Relaxed structures: P6/mmm YSi2(10-11) on P4/mbm V3B2(100)

4 cells of YSi2(10-11) on 5 of V3B2(100), with [11-2-3] along [010]; the film is strained by +0.3% and −1.3% in the plane and +0.9% along its normal. The learned potential PET-MAD placed the film on the substrate, for up to three pairs of terminations. DFT then relaxed up to 6 Å on each side of the interface, with the rest of the substrate held and the rest of the film rigid, and the same atoms of each slab alone.

The interface (40 B, 40 Si, 60 V and 20 Y atoms), relaxed in r2SCAN+rVV10:
160
Lattice="0 5.6981 0 -15.0126 0 0 0 0 38.4" pbc="T T F"
V -13.511 0.887 7.425
V -10.508 0.887 7.425
V -7.506 0.887 7.425
V -4.503 0.887 7.425
V -1.501 0.887 7.425
B -12.01 5.132 7.795
B -9.008 5.132 7.795
B -6.005 5.132 7.795
B -3.003 5.132 7.795
B 0 5.132 7.795
V -12.009 2.876 8.179
V -9.006 2.876 8.179
V -6.004 2.876 8.179
V -3.001 2.876 8.179
V 0.001 2.876 8.179
B -12.01 0.696 8.972
B -9.007 0.696 8.972
B -6.005 0.696 8.972
B -3.002 0.696 8.972
B 0.001 0.696 8.972
V -13.511 4.691 9.34
V -10.508 4.691 9.34
V -7.506 4.691 9.34
V -4.503 4.691 9.34
V -1.501 4.691 9.34
V -13.511 1.856 10.129
V -10.508 1.856 10.129
V -7.505 1.856 10.129
V -4.503 1.856 10.129
V -1.5 1.856 10.129
B -12.01 3.481 10.489
B -9.008 3.481 10.489
B -6.005 3.481 10.489
B -3.002 3.481 10.489
B 0 3.481 10.489
V -12.01 0.006 11.162
V -9.007 0.006 11.162
V -6.005 0.006 11.162
V -3.002 0.006 11.162
V 0 0.006 11.162
B -12.01 2.221 11.77
B -9.007 2.221 11.77
B -6.005 2.221 11.77
B -3.002 2.221 11.77
B 0 2.221 11.77
V -13.511 3.864 12.151
V -10.508 3.864 12.151
V -7.506 3.864 12.151
V -4.503 3.864 12.151
V -1.501 3.864 12.151
V -13.514 1.015 12.98
V -10.5 1.013 12.986
V -7.504 1.015 12.992
V -4.51 1.017 12.984
V -1.507 1.018 12.98
B -12.005 5.064 13.358
B -8.995 5.061 13.374
B -6.012 5.063 13.374
B -3.009 5.068 13.358
B -0.007 5.065 13.356
V -12.003 2.849 13.963
V -8.988 2.849 14.001
V -6.011 2.852 13.996
V -3.014 2.857 13.966
V -0.01 2.857 13.974
B -12.009 0.622 14.622
B -3.01 0.634 14.628
B -0.012 0.634 14.622
B -8.993 0.623 14.653
B -6.011 0.622 14.654
V -13.524 4.694 14.989
V -10.492 4.689 15.002
V -7.502 4.686 15.032
V -4.511 4.699 14.996
V -1.507 4.698 14.996
V -13.528 1.846 15.776
V -10.489 1.835 15.774
V -4.516 1.835 15.806
V -1.516 1.843 15.801
V -7.493 1.8 15.864
B -12.012 3.523 16.125
B -2.996 3.517 16.136
B -8.967 3.483 16.236
B -6.015 3.522 16.199
B -0.026 3.518 16.185
V -3.046 0.019 16.884
V -0.039 0.026 16.851
V -12.001 5.677 16.856
V -8.985 5.657 16.919
V -6.023 0.029 16.985
B -12.015 2.302 17.313
B -8.953 2.188 17.441
B -5.937 2.265 17.432
B -3.066 2.273 17.361
B -0.025 2.276 17.429
V -13.528 3.846 17.744
V -10.524 3.792 17.74
V -4.462 3.912 17.656
V -1.56 3.829 17.819
V -7.413 3.776 17.928
Si -13.441 1.279 18.327
Si -10.544 1.276 18.305
Si -1.637 1.273 18.389
Si -5.555 5.107 19.443
Si -15.001 5.2 19.372
Si -3.05 4.925 19.637
Y -7.981 1.014 19.802
Y -4.286 1.976 19.775
Si -9.233 4.005 19.784
Y -11.892 5.189 20.218
Y -0.01 2.51 20.294
Si -10.954 2.389 20.468
Si -7.06 3.705 20.562
Si -14.331 5.518 21.675
Si -2.725 3.708 21.87
Si -10.136 0.907 22.28
Si -6.688 2.092 22.297
Y -5.413 5.099 22.617
Y -9.205 3.77 22.691
Y -1.799 0.823 22.77
Y -12.847 2.329 22.811
Si -4.376 2.286 22.905
Si -0.55 3.787 22.934
Si -11.989 5.231 23.08
Si -3.85 0.93 24.809
Si -0.097 2.355 24.809
Si -11.356 3.779 24.809
Si -7.603 5.204 24.809
Y -10.279 0.917 25.259
Y -6.525 2.342 25.259
Y -2.772 3.766 25.259
Y -14.032 5.191 25.259
Si -1.693 0.904 25.709
Si -12.952 2.329 25.709
Si -9.199 3.753 25.709
Si -5.446 5.178 25.709
Si -12.39 0.831 27.441
Si -8.637 2.256 27.441
Si -4.884 3.68 27.441
Si -1.131 5.105 27.441
Y -3.806 0.816 27.895
Y -0.053 2.241 27.895
Y -11.313 3.665 27.895
Y -7.559 5.09 27.895
Si -10.213 0.744 28.3
Si -6.46 2.168 28.3
Si -2.706 3.593 28.3
Si -13.966 5.017 28.3
Si -6.001 0.946 30.3
Si -2.248 2.371 30.3
Si -13.507 3.795 30.3
Si -9.754 5.22 30.3
Y -12.427 0.907 30.358
Y -8.674 2.332 30.358
Y -4.921 3.756 30.358
Y -1.167 5.181 30.358
Si -3.782 0.749 31.079
Si -0.029 2.174 31.079
Si -11.288 3.598 31.079
Si -7.535 5.023 31.079

The strained slab of P6/mmm YSi2(10-11) alone (40 Si and 20 Y atoms), relaxed in r2SCAN+rVV10:
60
Lattice="0 5.6981 0 -15.0126 0 0 0 0 25.6" pbc="T T F"
Si -1.756 1.086 6.952
Si -13.016 2.51 6.952
Si -9.262 3.935 6.952
Si -5.509 5.359 6.952
Si -14.547 0.882 7.71
Y -8.139 0.946 7.678
Si -10.793 2.307 7.71
Y -4.386 2.371 7.678
Si -7.04 3.731 7.71
Y -0.633 3.795 7.678
Y -11.893 5.22 7.678
Si -3.287 5.155 7.71
Si -10.335 1.06 9.722
Si -6.582 2.485 9.722
Si -2.829 3.909 9.722
Si -14.088 5.334 9.722
Y -1.727 0.984 10.171
Y -12.986 2.408 10.171
Y -9.233 3.833 10.171
Y -5.48 5.257 10.171
Si -8.15 0.952 10.584
Si -4.396 2.377 10.584
Si -0.643 3.801 10.584
Si -11.903 5.226 10.584
Si -3.859 0.908 12.356
Si -0.106 2.332 12.356
Si -11.366 3.757 12.356
Si -7.612 5.181 12.356
Y -10.288 0.895 12.806
Y -6.535 2.319 12.806
Y -2.781 3.744 12.806
Y -14.041 5.168 12.806
Si -1.702 0.882 13.256
Si -12.962 2.306 13.256
Si -9.209 3.731 13.256
Si -5.455 5.155 13.256
Si -12.399 0.809 14.987
Si -8.646 2.234 14.987
Si -4.893 3.658 14.987
Si -1.14 5.083 14.987
Y -3.816 0.794 15.441
Y -0.062 2.218 15.441
Y -11.322 3.643 15.441
Y -7.569 5.067 15.441
Si -10.222 0.721 15.847
Si -6.469 2.146 15.847
Si -2.716 3.57 15.847
Si -13.975 4.995 15.847
Si -6.01 0.924 17.847
Si -2.257 2.349 17.847
Si -13.516 3.773 17.847
Si -9.763 5.197 17.847
Y -12.436 0.885 17.905
Y -8.683 2.309 17.905
Y -4.93 3.734 17.905
Y -1.177 5.158 17.905
Si -3.791 0.727 18.625
Si -0.038 2.151 18.625
Si -11.298 3.576 18.625
Si -7.544 5.001 18.625

The interface (40 B, 40 Si, 60 V and 20 Y atoms), relaxed in r2SCAN+rVV10:
160
Lattice="0 5.6981 0 -15.0126 0 0 0 0 38.4" pbc="T T F"
V -12.009 0.188 7.405
V -9.007 0.188 7.405
V -6.004 0.188 7.405
V -3.002 0.188 7.405
V 0.001 0.188 7.405
B -12.012 2.226 8.094
B -9.009 2.226 8.094
B -6.007 2.226 8.094
B -3.004 2.226 8.094
B -0.002 2.226 8.094
V -13.513 3.823 8.375
V -10.51 3.823 8.375
V -7.507 3.823 8.375
V -4.505 3.823 8.375
V -1.502 3.823 8.375
V -13.512 0.963 9.137
V -10.509 0.963 9.137
V -7.507 0.963 9.137
V -4.504 0.963 9.137
V -1.502 0.963 9.137
B -12.011 5.029 9.505
B -9.008 5.029 9.505
B -6.006 5.029 9.505
B -3.003 5.029 9.505
B -0.001 5.029 9.505
V -12.01 2.857 10.187
V -9.008 2.857 10.187
V -6.005 2.857 10.187
V -3.002 2.857 10.187
V 0 2.857 10.187
B -12.01 0.626 10.806
B -9.008 0.626 10.806
B -6.005 0.626 10.806
B -3.003 0.626 10.806
B 0 0.626 10.806
V -13.511 4.685 11.197
V -10.508 4.685 11.197
V -7.506 4.685 11.197
V -4.503 4.685 11.197
V -1.501 4.685 11.197
V -13.511 1.834 12.008
V -10.509 1.834 12.008
V -7.506 1.834 12.008
V -4.504 1.834 12.008
V -1.501 1.834 12.008
B -12.011 3.483 12.385
B -9.008 3.483 12.385
B -6.006 3.483 12.385
B -3.003 3.483 12.385
B -0.001 3.483 12.385
V -15.01 5.695 13.01
V -12.005 5.694 13.023
V -9.004 5.694 13.027
V -6.007 5.692 13.035
V -3.012 5.692 13.021
B -15.011 2.22 13.636
B -12.004 2.222 13.643
B -9.009 2.221 13.654
B -6.009 2.223 13.671
B -3.012 2.222 13.655
V -13.5 3.875 14.03
V -10.51 3.881 14.047
V -7.51 3.866 14.043
V -4.51 3.861 14.048
V -1.503 3.869 14.01
V -13.499 1.018 14.825
V -10.509 1.017 14.839
V -1.508 1.011 14.802
V -7.51 1.01 14.851
V -4.513 1.014 14.868
B -14.987 5.069 15.206
B -3.013 5.064 15.223
B -12 5.083 15.263
B -9.024 5.069 15.254
B -6.008 5.053 15.259
V -14.999 2.857 15.832
V -12.009 2.862 15.841
V -9.034 2.85 15.885
V -6.013 2.843 15.931
V -3.006 2.847 15.883
B -0.002 0.656 16.409
B -6.006 0.642 16.499
B -3.012 0.635 16.485
B -12.016 0.679 16.506
B -9.015 0.656 16.476
V -7.549 4.682 16.842
V -1.467 4.693 16.759
V -13.493 4.738 16.877
V -10.506 4.739 16.927
V -4.481 4.657 16.875
V -1.487 1.851 17.526
V -13.617 1.899 17.606
V -10.507 1.867 17.617
V -7.551 1.826 17.697
V -4.449 1.828 17.832
B -12.058 3.397 17.928
B -9.017 3.483 18.024
B -0.053 3.527 17.969
B -6.04 3.468 18.103
B -2.905 3.531 18.067
Si -15.005 0.023 18.548
Si -6.037 5.624 18.481
Si -2.798 5.646 18.544
Si -10.725 3.853 19.331
Si -13.476 3.621 19.471
Si -9.07 2.241 19.753
Y -12.17 0.653 19.912
Si -6.344 1.896 19.86
Y -8.361 5.203 20.033
Y -0.946 2.328 20.234
Y -4.46 3.934 20.244
Si -3.932 1.045 20.416
Si -14.848 5.219 20.876
Si -6.892 3.524 21.974
Si -10.641 5.021 22.13
Si -3.042 2.285 22.25
Y -5.795 0.831 22.703
Y -9.523 2.248 22.71
Y -13.236 3.699 22.708
Y -2.061 5.101 22.759
Si -12.332 0.865 22.957
Si -8.439 5.091 23.022
Si -0.768 2.085 23.065
Si -4.789 3.654 23.127
Si -7.939 0.814 24.838
Si -11.692 2.238 24.838
Si -0.433 3.663 24.838
Si -4.186 5.087 24.838
Y -14.368 0.827 25.289
Y -3.108 2.251 25.289
Y -6.861 3.676 25.289
Y -10.615 5.1 25.289
Si -5.782 0.84 25.739
Si -9.535 2.264 25.739
Si -13.289 3.689 25.739
Si -2.029 5.114 25.739
Si -1.467 0.912 27.47
Si -5.22 2.337 27.47
Si -8.973 3.761 27.47
Si -12.726 5.186 27.47
Y -7.896 0.928 27.924
Y -11.649 2.352 27.924
Y -0.389 3.777 27.924
Y -4.142 5.201 27.924
Si -14.302 1 28.33
Si -3.042 2.425 28.33
Si -6.796 3.849 28.33
Si -10.549 5.274 28.33
Si -10.09 0.798 30.33
Si -13.843 2.222 30.33
Si -2.584 3.647 30.33
Si -6.337 5.071 30.33
Y -1.504 0.837 30.387
Y -5.257 2.261 30.387
Y -9.01 3.686 30.387
Y -12.763 5.11 30.387
Si -7.871 0.995 31.108
Si -11.624 2.419 31.108
Si -0.365 3.843 31.108
Si -4.118 5.268 31.108

The interface (40 B, 40 Si, 60 V and 20 Y atoms), relaxed in r2SCAN+rVV10:
160
Lattice="0 5.6981 0 -15.0126 0 0 0 0 38.4" pbc="T T F"
B -12.01 2.272 7.354
B -9.008 2.272 7.354
B -6.005 2.272 7.354
B -3.003 2.272 7.354
B 0 2.272 7.354
V -13.512 3.751 7.578
V -10.51 3.751 7.578
V -7.507 3.751 7.578
V -4.505 3.751 7.578
V -1.502 3.751 7.578
V -13.513 0.983 8.273
V -10.51 0.983 8.273
V -7.508 0.983 8.273
V -4.505 0.983 8.273
V -1.503 0.983 8.273
B -12.009 5.019 8.695
B -9.007 5.019 8.695
B -6.004 5.019 8.695
B -3.002 5.019 8.695
B 0.001 5.019 8.695
V -12.01 2.848 9.387
V -9.007 2.848 9.387
V -6.005 2.848 9.387
V -3.002 2.848 9.387
V 0 2.848 9.387
B -12.011 0.637 9.923
B -9.008 0.637 9.923
B -6.006 0.637 9.923
B -3.003 0.637 9.923
B -0.001 0.637 9.923
V -13.511 4.699 10.371
V -10.508 4.699 10.371
V -7.506 4.699 10.371
V -4.503 4.699 10.371
V -1.501 4.699 10.371
V -13.511 1.827 11.168
V -10.509 1.827 11.168
V -7.506 1.827 11.168
V -4.504 1.827 11.168
V -1.501 1.827 11.168
B -12.01 3.487 11.557
B -9.007 3.487 11.557
B -6.005 3.487 11.557
B -3.002 3.487 11.557
B 0 3.487 11.557
V -12.01 0.004 12.176
V -9.007 0.004 12.176
V -6.005 0.004 12.176
V -3.002 0.004 12.176
V 0 0.004 12.176
B -12.013 2.214 12.801
B -9.001 2.216 12.809
B -5.996 2.216 12.827
B -3.003 2.22 12.837
B -0.009 2.216 12.815
V -13.519 3.859 13.185
V -10.508 3.858 13.18
V -7.497 3.86 13.195
V -4.498 3.867 13.217
V -1.508 3.871 13.208
V -13.519 1 13.982
V -10.507 1 13.978
V -7.498 1.005 13.996
V -4.498 1.013 14.021
V -1.508 1.019 14.011
B -12.017 5.054 14.356
B -9.002 5.059 14.365
B -5.989 5.056 14.405
B -2.999 5.072 14.437
B -0.014 5.063 14.398
V -12.024 2.816 14.989
V -8.998 2.819 15.011
V -0.009 2.839 15.022
V -5.986 2.842 15.056
V -2.999 2.857 15.09
B -12.011 0.612 15.642
B -15 0.638 15.668
B -9.008 0.615 15.66
B -6.01 0.646 15.655
B -3.006 0.649 15.71
V -13.505 4.693 15.983
V -10.517 4.693 15.955
V -7.518 4.681 16.012
V -4.495 4.708 16.128
V -1.498 4.743 16.108
V -10.521 1.796 16.75
V -13.484 1.81 16.769
V -7.533 1.808 16.831
V -4.505 1.845 16.842
V -1.484 1.84 16.769
B -11.93 3.479 17.096
B -9.079 3.524 17.121
B -0.051 3.531 17.143
B -5.975 3.515 17.213
B -2.948 3.571 17.328
V -6.125 5.695 17.771
V -14.833 0.036 17.933
V -11.862 5.552 17.904
V -9.235 5.648 17.942
V -2.883 0.258 18.057
Si -13.476 3.707 18.293
Si -7.512 3.882 18.518
Si -9.238 2.321 18.791
Si -5.011 1.249 19.362
Y -0.889 3.089 19.638
Y -4.488 3.999 19.722
Si -1.109 0.195 19.96
Y -11.844 2.15 19.987
Si -10.485 4.86 20.036
Si -13.161 5.173 20.022
Y -7.709 0.583 20.331
Si -3.129 1.136 20.607
Si -14.307 1.188 21.475
Si -6.528 4.16 22.034
Si -2.714 2.956 22.095
Si -10.272 0.297 22.161
Y -5.348 1.454 22.744
Y -9.258 3.108 22.739
Y -1.681 0.068 22.828
Y -12.95 4.53 22.797
Si -0.487 2.88 22.943
Si -12.091 1.694 22.975
Si -8.056 0.113 23.093
Si -4.378 4.304 23.055
Si -3.853 0.123 24.857
Si -7.606 1.548 24.857
Si -11.36 2.972 24.857
Si -0.1 4.397 24.857
Y -10.282 0.136 25.308
Y -14.035 1.561 25.308
Y -2.776 2.985 25.308
Y -6.529 4.41 25.308
Si -1.696 0.149 25.758
Si -5.449 1.574 25.758
Si -9.203 2.998 25.758
Si -12.956 4.423 25.758
Si -12.393 0.222 27.489
Si -1.134 1.646 27.489
Si -4.887 3.071 27.489
Si -8.64 4.495 27.489
Y -3.81 0.237 27.943
Y -7.563 1.662 27.943
Y -11.316 3.086 27.943
Y -0.057 4.511 27.943
Si -10.216 0.31 28.348
Si -13.969 1.734 28.348
Si -2.71 3.159 28.348
Si -6.463 4.583 28.348
Si -6.004 0.107 30.349
Si -9.757 1.532 30.349
Si -13.51 2.956 30.349
Si -2.251 4.381 30.349
Y -12.43 0.146 30.406
Y -1.171 1.571 30.406
Y -4.924 2.995 30.406
Y -8.677 4.42 30.406
Si -3.785 0.304 31.127
Si -7.538 1.728 31.127
Si -11.292 3.153 31.127
Si -0.032 4.577 31.127
